Relaxed structures from a DFT study of these cases:
- the reaction Cu* + HCl(g) + 2 PMe3(g) → CuCl(PMe3)2(g) + 0.5 H2(g) at the added Cu atom (originally bonded to 3 Cu) on Cu(111) with an adatom
- the etch reaction Cu(s) + HCl(g) + 2 PMe3(g) → CuCl(PMe3)2(g) + 0.5 H2(g) of bulk Cu (Fm-3m)
- the added Cu atom (originally bonded to 3 Cu) carrying 1 Cl and 1 PMe3 on Cu(111) with an adatom

They can include metastable forms and reference structures, such as a clean host or a free molecule. Learned potentials proposed many of the starting structures, and made any amorphous part.

A molecule (C6ClCuH18P2), relaxed in r2SCAN+rVV10:
28
C6ClCuH18P2
Cu 0.302 0.057 0.403
Cl 1.627 0.303 2.166
P 0.906 1.627 -0.974
C 0.794 3.262 -0.174
C 0.174 1.937 -2.62
C 2.687 1.504 -1.348
H -0.252 3.518 0
H 1.257 4.039 -0.787
H 1.296 3.199 0.791
H 0.652 2.784 -3.118
H -0.892 2.142 -2.512
H 0.286 1.049 -3.241
H 2.879 0.61 -1.942
H 3.042 2.381 -1.893
H 3.223 1.409 -0.403
P -0.969 -1.637 0.892
C -2.281 -2.327 -0.178
C 0.041 -3.106 1.278
C -1.848 -1.351 2.464
H -1.848 -2.647 -1.126
H -3.022 -1.556 -0.389
H -2.776 -3.179 0.294
H -0.568 -3.911 1.694
H 0.538 -3.46 0.375
H 0.806 -2.808 1.996
H -1.117 -1.021 3.203
H -2.349 -2.258 2.812
H -2.587 -0.56 2.336
